Relaxed structures from a DFT study of W on Co's site at the basal ⟨a⟩ edge dislocation in Co (P63/mmc)

They can include metastable forms and reference structures, such as a clean host or a free molecule. Learned potentials proposed many of the starting structures, and made any amorphous part.

The defect in the dipole's cell (Co743W, net moment 1229.6 μB), relaxed in RPBE with the first 502 atoms held:
744
Lattice="39.1538 0 0 0.0682 24.4975 2.1788 0 0 8.7151" pbc="T T T"
Co 9.427 5.296 0.511
Co 12.111 5.293 0.528
Co 6.728 5.303 0.561
Co 14.832 5.261 0.603
Co 19.924 0.987 0.742
Co 17.309 1.12 0.718
Co 14.694 1.227 0.691
Co 6.795 1.272 0.68
Co 9.428 1.291 0.673
Co 12.07 1.279 0.676
Co 25.227 4.828 0.71
Co 22.678 4.904 0.705
Co 20.113 5.01 0.694
Co 17.511 5.135 0.667
Co 25.126 0.775 0.777
Co 22.529 0.862 0.76
Co 5.88 9.446 0.857
Co 10.704 9.447 0.927
Co 8.297 9.457 0.914
Co 13.114 9.45 0.887
Co 8.098 3.301 1.234
Co 10.758 3.294 1.22
Co 16.056 3.208 1.316
Co 13.414 3.287 1.257
Co 24.245 15.09 1.342
Co 23.881 2.838 1.432
Co 21.295 2.939 1.408
Co 18.688 3.068 1.37
Co 24.046 6.899 1.417
Co 21.556 6.989 1.432
Co 24.162 10.996 1.392
Co 21.711 11.099 1.433
Co 21.816 15.221 1.413
Co 19.091 7.109 1.463
Co 16.668 7.256 1.538
Co 19.27 11.233 1.478
Co 16.831 11.371 1.524
Co 19.377 15.364 1.459
Co 2.073 15.455 1.482
Co 4.541 15.55 1.504
Co 16.923 15.485 1.489
Co 7.018 15.61 1.521
Co 9.498 15.634 1.53
Co 11.977 15.621 1.527
Co 14.454 15.571 1.511
Co 7.053 11.51 1.598
Co 9.497 11.519 1.625
Co 11.937 11.513 1.614
Co 14.385 11.471 1.573
Co 7.105 7.394 1.748
Co 14.284 7.38 1.679
Co 9.499 7.357 1.81
Co 11.901 7.366 1.789
Co 29.078 17.145 2.542
Co 26.68 17.123 2.584
Co 31.478 17.118 2.581
Co 8.084 5.301 2.708
Co 10.768 5.293 2.689
Co 13.466 5.29 2.739
Co 26.629 12.991 2.748
Co 24.3 17.139 2.715
Co 33.857 17.119 2.71
Co 16.184 5.202 2.819
Co 24.104 8.946 2.848
Co 24.179 13.047 2.793
Co 21.736 13.16 2.842
Co 21.909 17.282 2.842
Co 36.248 17.255 2.838
Co 23.828 0.813 2.948
Co 21.228 0.921 2.93
Co 18.617 1.054 2.909
Co 5.487 1.244 2.867
Co 16.001 1.18 2.883
Co 8.109 1.286 2.854
Co 10.75 1.288 2.852
Co 13.384 1.26 2.861
Co 23.953 4.862 2.887
Co 21.398 4.954 2.88
Co 18.818 5.07 2.862
Co 21.639 9.041 2.872
Co 19.189 9.169 2.905
Co 19.297 13.301 2.887
Co 16.854 13.429 2.932
Co 19.474 17.422 2.902
Co 38.682 17.392 2.898
Co 2 17.507 2.923
Co 17 17.535 2.927
Co 4.494 17.596 2.936
Co 14.507 17.618 2.94
Co 6.996 17.656 2.944
Co 9.501 17.681 2.947
Co 12.005 17.668 2.946
Co 1.774 21.559 2.94
Co 17.234 21.588 2.938
Co 4.356 21.657 2.92
Co 6.929 21.723 2.91
Co 12.077 21.736 2.91
Co 14.652 21.68 2.919
Co 9.502 21.751 2.907
Co 26.424 0.747 2.964
Co 16.754 9.315 2.956
Co 14.325 9.43 3.032
Co 4.591 13.5 2.958
Co 14.402 13.522 2.971
Co 7.047 13.562 2.987
Co 9.499 13.581 2.998
Co 11.949 13.57 2.994
Co 22.46 21.324 3.022
Co 35.703 21.3 3.024
Co 38.328 21.434 2.974
Co 19.834 21.465 2.972
Co 9.501 9.449 3.107
Co 7.091 9.462 3.068
Co 11.908 9.45 3.091
Co 25.101 21.222 3.082
Co 27.752 21.205 3.129
Co 30.413 21.201 3.13
Co 33.064 21.208 3.083
Co 6.774 3.299 3.437
Co 9.428 3.297 3.399
Co 12.088 3.293 3.412
Co 27.871 15.05 3.433
Co 17.375 3.14 3.523
Co 14.736 3.26 3.465
Co 25.459 15.054 3.483
Co 25.169 2.801 3.617
Co 22.59 2.884 3.6
Co 19.995 3.001 3.57
Co 22.799 6.94 3.602
Co 20.319 7.046 3.622
Co 22.936 11.042 3.591
Co 25.389 10.961 3.555
Co 20.49 11.164 3.634
Co 23.031 15.149 3.56
Co 20.598 15.294 3.617
Co 3.142 19.59 3.646
Co 15.861 19.616 3.647
Co 5.689 19.667 3.643
Co 8.231 19.712 3.642
Co 10.772 19.718 3.642
Co 13.314 19.685 3.644
Co 21.213 23.411 3.63
Co 18.601 23.545 3.607
Co 3.012 23.633 3.595
Co 5.606 23.722 3.579
Co 13.402 23.739 3.573
Co 15.998 23.662 3.589
Co 8.2 23.768 3.565
Co 10.802 23.773 3.561
Co 17.873 7.18 3.671
Co 18.051 11.304 3.68
Co 15.61 11.429 3.727
Co 18.152 15.428 3.654
Co 3.305 15.506 3.672
Co 15.69 15.533 3.68
Co 5.779 15.585 3.692
Co 8.258 15.627 3.706
Co 10.738 15.632 3.709
Co 13.216 15.601 3.699
Co 34.491 19.244 3.732
Co 23.664 19.266 3.73
Co 21.01 19.397 3.677
Co 37.147 19.369 3.677
Co 0.583 19.487 3.654
Co 18.421 19.517 3.656
Co 26.449 23.228 3.676
Co 29.087 23.209 3.681
Co 23.829 23.294 3.657
Co 15.473 7.331 3.782
Co 5.828 11.487 3.755
Co 8.277 11.519 3.794
Co 10.717 11.517 3.803
Co 13.16 11.499 3.775
Co 26.388 19.205 3.81
Co 29.078 19.205 3.846
Co 31.767 19.197 3.812
Co 13.095 7.382 3.925
Co 8.299 7.373 3.97
Co 10.701 7.354 3.988
Co 27.876 17.14 4.731
Co 30.28 17.137 4.73
Co 25.489 17.111 4.819
Co 32.668 17.101 4.815
Co 6.728 5.302 4.919
Co 9.427 5.296 4.868
Co 12.111 5.294 4.886
Co 25.404 13.011 4.948
Co 14.694 1.227 5.049
Co 6.795 1.272 5.037
Co 9.428 1.291 5.031
Co 12.07 1.279 5.034
Co 17.511 5.135 5.024
Co 14.831 5.261 4.96
Co 25.342 8.911 5.017
Co 22.87 8.989 5.038
Co 22.956 13.097 4.997
Co 20.517 13.23 5.044
Co 23.109 17.205 4.966
Co 35.048 17.182 4.961
Co 25.126 0.775 5.135
Co 22.529 0.862 5.118
Co 19.924 0.987 5.099
Co 17.309 1.12 5.075
Co 25.227 4.828 5.067
Co 22.678 4.904 5.063
Co 20.113 5.01 5.052
Co 20.412 9.102 5.065
Co 17.97 9.241 5.106
Co 18.077 13.368 5.088
Co 15.628 13.481 5.131
Co 37.459 17.326 5.054
Co 20.697 17.355 5.057
Co 0.76 17.452 5.092
Co 18.241 17.482 5.096
Co 3.245 17.555 5.109
Co 5.744 17.63 5.119
Co 13.257 17.647 5.123
Co 15.755 17.58 5.113
Co 8.248 17.673 5.125
Co 10.753 17.679 5.126
Co 0.477 21.499 5.134
Co 18.531 21.53 5.132
Co 3.067 21.612 5.108
Co 15.941 21.639 5.106
Co 5.642 21.695 5.093
Co 8.215 21.742 5.087
Co 10.789 21.749 5.087
Co 13.364 21.713 5.092
Co 5.88 9.446 5.214
Co 15.539 9.382 5.171
Co 13.114 9.45 5.245
Co 5.819 13.536 5.153
Co 8.274 13.576 5.174
Co 10.724 13.579 5.176
Co 13.175 13.552 5.164
Co 34.384 21.243 5.232
Co 23.78 21.263 5.231
Co 21.144 21.395 5.174
Co 37.018 21.367 5.176
Co 10.704 9.447 5.285
Co 8.297 9.457 5.272
Co 26.425 21.207 5.288
Co 29.083 21.204 5.315
Co 31.741 21.198 5.289
Co 8.099 3.301 5.591
Co 10.759 3.294 5.577
Co 13.414 3.287 5.615
Co 26.667 15.046 5.632
Co 29.075 15.052 5.604
Co 18.688 3.068 5.727
Co 16.056 3.208 5.674
Co 24.162 10.996 5.749
Co 24.245 15.089 5.7
Co 6.902 23.75 5.75
Co 9.5 23.775 5.739
Co 12.103 23.761 5.744
Co 23.881 2.838 5.789
Co 21.295 2.939 5.766
Co 24.046 6.899 5.774
Co 21.556 6.989 5.789
Co 19.091 7.109 5.82
Co 21.711 11.099 5.791
Co 19.27 11.233 5.835
Co 21.816 15.221 5.771
Co 19.377 15.364 5.816
Co 2.073 15.455 5.839
Co 16.923 15.485 5.847
Co 38.447 19.429 5.842
Co 1.865 19.542 5.828
Co 19.71 19.459 5.843
Co 4.416 19.633 5.823
Co 17.138 19.57 5.829
Co 6.96 19.694 5.821
Co 9.501 19.72 5.82
Co 12.043 19.706 5.822
Co 14.587 19.655 5.824
Co 22.522 23.348 5.822
Co 25.137 23.254 5.847
Co 19.906 23.478 5.797
Co 17.298 23.608 5.777
Co 4.309 23.683 5.766
Co 14.7 23.706 5.76
Co 16.668 7.256 5.895
Co 16.831 11.371 5.882
Co 14.385 11.471 5.93
Co 4.541 15.55 5.861
Co 7.018 15.61 5.879
Co 9.498 15.634 5.888
Co 11.977 15.621 5.884
Co 14.454 15.571 5.869
Co 22.325 19.331 5.877
Co 35.831 19.305 5.878
Co 27.766 23.214 5.859
Co 14.284 7.38 6.036
Co 7.053 11.51 5.956
Co 9.497 11.519 5.982
Co 11.937 11.513 5.972
Co 25.026 19.218 5.951
Co 27.737 19.205 6.015
Co 30.42 19.202 6.016
Co 33.129 19.204 5.953
Co 7.105 7.393 6.106
Co 11.901 7.366 6.147
Co 9.498 7.357 6.167
Co 26.68 17.123 6.941
Co 29.078 17.146 6.9
Co 31.477 17.117 6.939
Co 10.768 5.293 7.047
Co 8.084 5.301 7.065
Co 13.467 5.29 7.097
Co 26.629 12.991 7.106
Co 24.3 17.137 7.073
Co 33.857 17.12 7.067
Co 5.487 1.244 7.225
Co 16.001 1.18 7.24
Co 8.109 1.286 7.211
Co 10.75 1.288 7.21
Co 13.385 1.26 7.218
Co 23.953 4.862 7.244
Co 21.398 4.954 7.237
Co 18.818 5.07 7.22
Co 16.184 5.202 7.176
Co 24.104 8.946 7.205
Co 21.639 9.041 7.229
Co 24.179 13.047 7.151
Co 21.736 13.16 7.199
Co 19.297 13.3 7.245
Co 21.909 17.282 7.2
Co 36.248 17.255 7.195
Co 26.424 0.747 7.322
Co 23.828 0.813 7.305
Co 21.228 0.921 7.288
Co 18.617 1.054 7.266
Co 19.189 9.169 7.262
Co 16.754 9.314 7.314
Co 16.854 13.429 7.289
Co 4.591 13.5 7.315
Co 14.402 13.522 7.328
Co 7.047 13.562 7.345
Co 19.474 17.422 7.259
Co 38.682 17.392 7.256
Co 2 17.507 7.28
Co 17.001 17.535 7.285
Co 4.494 17.596 7.293
Co 14.507 17.618 7.297
Co 6.996 17.656 7.302
Co 9.501 17.681 7.305
Co 12.005 17.668 7.304
Co 38.328 21.434 7.332
Co 19.834 21.465 7.33
Co 1.774 21.558 7.298
Co 17.234 21.588 7.296
Co 4.356 21.658 7.278
Co 6.929 21.723 7.268
Co 12.077 21.736 7.267
Co 14.652 21.68 7.276
Co 9.502 21.751 7.265
Co 14.325 9.43 7.389
Co 7.091 9.461 7.426
Co 11.908 9.45 7.449
Co 9.499 13.581 7.356
Co 11.949 13.57 7.351
Co 25.101 21.222 7.439
Co 33.064 21.208 7.441
Co 22.461 21.324 7.38
Co 35.703 21.3 7.382
Co 9.501 9.449 7.464
Co 27.753 21.205 7.486
Co 30.413 21.201 7.487
Co 6.773 3.299 7.794
Co 9.428 3.296 7.756
Co 12.088 3.293 7.769
Co 14.736 3.26 7.823
Co 25.459 15.055 7.841
Co 27.871 15.051 7.79
Co 19.995 3.001 7.927
Co 17.375 3.14 7.881
Co 22.936 11.042 7.948
Co 25.389 10.961 7.912
Co 23.031 15.149 7.917
Co 5.605 23.722 7.937
Co 13.402 23.739 7.93
Co 15.998 23.662 7.947
Co 8.2 23.768 7.922
Co 10.802 23.773 7.919
Co 25.169 2.801 7.975
Co 22.59 2.884 7.958
Co 22.799 6.94 7.959
Co 20.319 7.046 7.98
Co 17.873 7.18 8.028
Co 20.49 11.164 7.992
Co 18.051 11.304 8.037
Co 20.598 15.294 7.975
Co 18.152 15.428 8.011
Co 3.305 15.506 8.03
Co 15.69 15.532 8.037
Co 5.779 15.585 8.049
Co 21.01 19.397 8.035
Co 37.147 19.368 8.035
Co 0.583 19.487 8.012
Co 18.421 19.517 8.013
Co 3.142 19.59 8.003
Co 15.861 19.616 8.005
Co 5.689 19.667 8
Co 8.231 19.712 7.999
Co 10.772 19.718 8
Co 13.314 19.685 8.001
Co 26.449 23.228 8.033
Co 29.087 23.209 8.039
Co 23.829 23.294 8.014
Co 21.214 23.411 7.987
Co 18.601 23.545 7.965
Co 3.012 23.633 7.953
Co 15.473 7.33 8.139
Co 15.61 11.429 8.085
Co 5.828 11.487 8.112
Co 13.16 11.5 8.132
Co 8.258 15.627 8.063
Co 10.738 15.632 8.067
Co 13.216 15.601 8.056
Co 34.491 19.245 8.09
Co 23.664 19.265 8.088
Co 8.276 11.519 8.152
Co 10.717 11.517 8.16
Co 26.389 19.205 8.168
Co 29.079 19.205 8.204
Co 31.768 19.196 8.169
Co 8.298 7.372 8.327
Co 10.701 7.354 8.346
Co 13.095 7.382 8.282
Co 27.876 17.14 9.089
Co 30.281 17.137 9.088
Co 25.489 17.112 9.176
Co 32.668 17.101 9.172
Co 25.404 13.012 9.306
Co 23.109 17.205 9.323
Co 35.048 17.182 9.318
Co 25.342 8.911 9.374
Co 22.87 8.989 9.395
Co 20.412 9.102 9.423
Co 22.956 13.097 9.354
Co 20.517 13.23 9.401
Co 18.077 13.368 9.446
Co 37.459 17.326 9.411
Co 20.697 17.355 9.415
Co 0.76 17.452 9.449
Co 5.642 21.695 9.45
Co 8.215 21.742 9.444
Co 10.789 21.749 9.444
Co 13.364 21.713 9.449
Co 17.97 9.241 9.464
Co 15.539 9.382 9.529
Co 5.819 13.536 9.511
Co 15.628 13.481 9.489
Co 8.274 13.576 9.531
Co 10.724 13.579 9.534
Co 13.175 13.551 9.521
Co 18.241 17.482 9.453
Co 3.245 17.555 9.466
Co 5.744 17.63 9.477
Co 13.257 17.647 9.48
Co 15.755 17.58 9.471
Co 8.248 17.673 9.482
Co 10.753 17.679 9.484
Co 21.144 21.395 9.532
Co 37.018 21.367 9.533
Co 0.477 21.499 9.492
Co 18.531 21.53 9.49
Co 3.066 21.612 9.465
Co 15.941 21.639 9.463
Co 26.425 21.207 9.645
Co 31.741 21.198 9.647
Co 34.384 21.243 9.589
Co 23.78 21.263 9.588
Co 29.083 21.204 9.672
Co 26.667 15.047 9.99
Co 29.075 15.052 9.961
Co 17.298 23.608 10.134
Co 4.309 23.683 10.124
Co 6.902 23.75 10.108
Co 14.7 23.706 10.117
Co 9.5 23.776 10.097
Co 12.103 23.761 10.102
Co 22.325 19.33 10.234
Co 35.831 19.305 10.236
Co 38.447 19.429 10.2
Co 1.865 19.542 10.185
Co 19.71 19.459 10.2
Co 4.416 19.632 10.18
Co 17.138 19.57 10.187
Co 6.96 19.694 10.178
Co 9.501 19.72 10.178
Co 12.043 19.706 10.179
Co 14.587 19.655 10.181
Co 27.766 23.214 10.216
Co 22.522 23.348 10.18
Co 25.137 23.254 10.204
Co 19.906 23.478 10.154
Co 25.026 19.219 10.308
Co 33.129 19.204 10.31
Co 27.738 19.205 10.373
Co 30.42 19.201 10.373
Co 4.013 5.225 0.643
Co 38.117 0.952 0.749
Co 1.569 1.085 0.726
Co 4.181 1.201 0.701
Co 27.767 4.785 0.712
Co 30.307 4.781 0.713
Co 32.859 4.826 0.711
Co 35.397 4.857 0.748
Co 37.943 4.991 0.704
Co 1.381 5.099 0.687
Co 27.724 0.73 0.792
Co 30.326 0.726 0.793
Co 32.921 0.758 0.782
Co 35.515 0.841 0.767
Co 2.817 3.166 1.347
Co 5.453 3.277 1.288
Co 29.029 2.747 1.448
Co 26.456 2.773 1.444
Co 31.602 2.769 1.448
Co 34.169 2.812 1.445
Co 36.764 2.903 1.428
Co 0.199 3.035 1.393
Co 26.543 6.841 1.41
Co 29.042 6.818 1.408
Co 31.542 6.833 1.412
Co 39.049 7.076 1.447
Co 26.615 10.937 1.365
Co 29.064 10.919 1.357
Co 31.514 10.925 1.364
Co 33.966 10.989 1.394
Co 36.432 11.082 1.431
Co 36.335 15.194 1.409
Co 34.036 6.885 1.458
Co 36.579 6.968 1.467
Co 2.335 7.208 1.496
Co 38.875 11.195 1.466
Co 2.161 11.333 1.507
Co 38.774 15.333 1.453
Co 4.731 7.351 1.605
Co 4.603 11.449 1.552
Co 29.07 12.981 2.729
Co 31.511 12.983 2.746
Co 2.688 5.162 2.848
Co 5.366 5.279 2.782
Co 26.579 8.887 2.83
Co 29.056 8.866 2.823
Co 31.536 8.881 2.829
Co 33.963 13.031 2.794
Co 36.407 13.135 2.84
Co 36.814 0.894 2.939
Co 0.266 1.019 2.915
Co 2.876 1.147 2.892
Co 26.496 4.802 2.889
Co 29.036 4.778 2.891
Co 31.577 4.794 2.891
Co 34.118 4.846 2.906
Co 36.677 4.93 2.902
Co 0.087 5.04 2.875
Co 34.014 8.934 2.861
Co 36.493 9.021 2.881
Co 38.949 9.136 2.892
Co 2.237 9.27 2.932
Co 38.849 13.267 2.879
Co 2.139 13.396 2.918
Co 29.024 0.723 2.973
Co 31.624 0.738 2.966
Co 34.22 0.794 2.955
Co 4.667 9.403 2.996
Co 30.278 15.047 3.431
Co 4.135 3.23 3.497
Co 27.84 10.924 3.537
Co 30.288 10.921 3.537
Co 32.69 15.043 3.481
Co 27.742 2.755 3.625
Co 30.316 2.75 3.627
Co 32.887 2.785 3.625
Co 35.465 2.867 3.611
Co 38.055 2.967 3.59
Co 1.505 3.098 3.551
Co 27.792 6.824 3.587
Co 30.292 6.821 3.587
Co 25.293 6.865 3.591
Co 32.79 6.855 3.598
Co 35.309 6.922 3.608
Co 37.816 7.02 3.617
Co 1.12 7.14 3.644
Co 32.741 10.953 3.555
Co 35.201 11.02 3.587
Co 37.654 11.137 3.626
Co 35.12 15.128 3.555
Co 37.553 15.265 3.612
Co 0.845 15.396 3.647
Co 36.955 23.382 3.637
Co 0.412 23.51 3.614
Co 3.538 7.281 3.719
Co 0.941 11.266 3.665
Co 3.381 11.396 3.708
Co 31.724 23.217 3.678
Co 34.343 23.274 3.662
Co 5.919 7.396 3.86
Co 27.85 12.983 4.913
Co 30.289 12.98 4.912
Co 32.734 13.002 4.948
Co 1.383 5.099 5.044
Co 4.015 5.225 4.999
Co 27.817 8.872 5.003
Co 30.294 8.87 5.004
Co 32.77 8.904 5.017
Co 35.186 13.079 4.995
Co 37.629 13.202 5.039
Co 27.723 0.73 5.149
Co 30.324 0.725 5.15
Co 32.92 0.758 5.139
Co 35.516 0.837 5.124
Co 38.118 0.953 5.106
Co 1.571 1.084 5.083
Co 4.182 1.201 5.058
Co 27.766 4.784 5.069
Co 30.305 4.78 5.07
Co 32.841 4.813 5.071
Co 35.395 4.892 5.087
Co 37.962 4.982 5.062
Co 35.254 8.962 5.053
Co 37.726 9.076 5.058
Co 1.019 9.202 5.089
Co 3.453 9.341 5.138
Co 0.917 13.334 5.077
Co 3.364 13.453 5.117
Co 5.453 3.277 5.646
Co 31.482 15.041 5.63
Co 2.818 3.165 5.704
Co 34.034 6.884 5.747
Co 26.614 10.938 5.722
Co 29.064 10.92 5.714
Co 31.515 10.931 5.724
Co 33.972 10.99 5.742
Co 33.904 15.072 5.696
Co 29.028 2.746 5.805
Co 26.455 2.772 5.801
Co 31.602 2.763 5.807
Co 34.177 2.81 5.791
Co 36.757 2.903 5.774
Co 0.199 3.031 5.753
Co 26.542 6.84 5.767
Co 29.04 6.818 5.764
Co 31.538 6.833 5.769
Co 36.582 6.97 5.757
Co 39.052 7.077 5.806
Co 36.427 11.083 5.781
Co 38.874 11.2 5.825
Co 36.335 15.195 5.766
Co 38.775 15.334 5.81
Co 35.649 23.321 5.828
Co 38.261 23.446 5.803
Co 1.713 23.574 5.783
Co 2.337 7.208 5.851
Co 2.161 11.334 5.864
Co 4.603 11.449 5.91
Co 30.408 23.209 5.859
Co 33.036 23.239 5.85
Co 4.731 7.352 5.962
Co 5.365 5.28 7.14
Co 29.069 12.982 7.086
Co 31.511 12.985 7.105
Co 33.962 13.03 7.15
Co 2.877 1.146 7.25
Co 26.495 4.801 7.247
Co 29.033 4.777 7.248
Co 34.092 4.815 7.238
Co 36.703 4.903 7.236
Co 0.093 5.039 7.237
Co 2.69 5.161 7.205
Co 26.578 8.888 7.188
Co 29.053 8.867 7.18
Co 31.527 8.882 7.19
Co 33.993 8.959 7.194
Co 36.51 9.046 7.217
Co 36.408 13.133 7.196
Co 38.849 13.268 7.237
Co 29.024 0.722 7.33
Co 31.623 0.735 7.323
Co 34.218 0.795 7.311
Co 36.815 0.895 7.294
Co 0.267 1.017 7.273
Co 31.568 4.791 7.251
Co 38.957 9.137 7.253
Co 2.241 9.271 7.289
Co 2.139 13.397 7.276
Co 4.668 9.404 7.354
Co 30.278 15.048 7.79
Co 32.691 15.043 7.838
Co 1.507 3.096 7.909
Co 4.135 3.229 7.855
Co 27.788 6.824 7.944
Co 30.282 6.82 7.944
Co 25.292 6.865 7.949
Co 27.839 10.925 7.895
Co 30.286 10.922 7.895
Co 32.737 10.959 7.915
Co 35.199 11.011 7.946
Co 35.12 15.127 7.913
Co 30.313 2.748 7.985
Co 27.741 2.754 7.983
Co 32.882 2.777 7.987
Co 35.465 2.871 7.971
Co 38.059 2.96 7.952
Co 32.759 6.853 7.95
W 35.306 6.916 7.964
Co 37.847 7.02 7.973
Co 1.132 7.14 8.001
Co 37.655 11.142 7.987
Co 0.943 11.267 8.022
Co 37.553 15.265 7.97
Co 0.845 15.396 8.005
Co 31.724 23.216 8.036
Co 34.342 23.273 8.02
Co 36.956 23.381 7.994
Co 0.412 23.509 7.971
Co 3.543 7.28 8.076
Co 3.382 11.397 8.066
Co 5.921 7.397 8.218
Co 27.85 12.983 9.27
Co 30.29 12.979 9.27
Co 32.736 13.001 9.305
Co 27.818 8.872 9.362
Co 30.297 8.869 9.362
Co 32.786 8.892 9.373
Co 35.254 9.001 9.426
Co 37.714 9.063 9.414
Co 1.017 9.201 9.446
Co 35.187 13.075 9.352
Co 37.628 13.202 9.397
Co 0.916 13.333 9.435
Co 3.452 9.339 9.496
Co 3.364 13.453 9.475
Co 31.482 15.041 9.988
Co 33.905 15.072 10.053
Co 1.713 23.574 10.141
Co 30.408 23.208 10.218
Co 33.036 23.238 10.208
Co 35.649 23.323 10.186
Co 38.261 23.445 10.161
